Computed properties of Ba6Bi3IBr2 (C2/m)

This crystal was modelled from Sr2BiI (R-3m; itself a constructed crystal) by replacing 66.7% of the I by Br in an ordered pattern, then replacing Sr by Ba.

The geometry is from r2SCAN (our DFT code, 500 eV cutoff) under symmetry constraints. Values from the hybrid HSE06 (our DFT code) follow a separate relaxation.

Computing times, on virtual CPUs of a shared AMD EPYC server
Method | k-points | One run
r2SCAN (our DFT code) | 3×4×4 | 2.6 min on 1 CPU
SCAN (VASP) | 3×4×4 | not given
TASK (VASP) | 3×4×4 | not given
ωB97X (VASP) | 2×2×2 | not given
HSE06 (our DFT code) | 2×2×2 | 72 s on 2 CPUs
One run is the wall time to compute the 12-atom cell from scratch, at fixed geometry with those k-points, plus any analysis of its bands, orbitals and charges, which differs between methods. Semilocal runs correct the energies, forces and stresses of HSE06 (our DFT code) for a coarse k-mesh, and a single run's time leaves them out.

Spin-orbit coupling is left out of the properties listed below, though the crystal holds Bi and I. The formation energy's elemental references include the Br2 molecule and the I2 molecule. The HSE06 k-mesh is coarse, which can put its gap about 0.1 eV off.

Property | Method and value
Band gap (eV) | r2SCAN gives 1.14, HSE06 gives 1.46
Formation energy (eV/atom) | r2SCAN gives −1.717, HSE06 gives −1.621
Volume per atom (Å³) | r2SCAN gives 45.04, HSE06 gives 45.22

In r2SCAN the gap is indirect; the valence edge is mainly Bi p; the conduction edge is mainly Ba d. ωB97X typically makes a semiconductor's gap 4.2 eV too wide. The hybrid ωB97X in the program VASP disagrees on the band gap, giving 5.08 eV. TASK in the program VASP disagrees on the band gap, giving 2.04 eV.

At 0 K, r2SCAN finds no imaginary vibration at the zone centre, though the machine-learned potential SevenNet-l3i5 finds a vibration that is very soft or unstable.

The crystal is monoclinic (C2/m). Its primitive cell in extended XYZ format, in Å:
12
Lattice="-1.4766 -2.5555 -7.9894 -8.8367 0.0018 0.0011 -4.4146 7.655 -0.0011" pbc="T T T"
Ba -8.787 5.1 -6.152
Ba -8.864 0.04 -6.151
Ba -4.444 2.506 -6.146
Ba -5.938 5.104 -1.838
Ba -5.867 0.043 -1.844
Ba -10.283 2.51 -1.837
Br -2.939 -0.006 -3.995
Br -7.372 2.555 -3.995
I -11.781 5.103 -3.995
Bi -13.226 7.642 0
Bi -4.417 2.552 0
Bi -8.86 5.119 0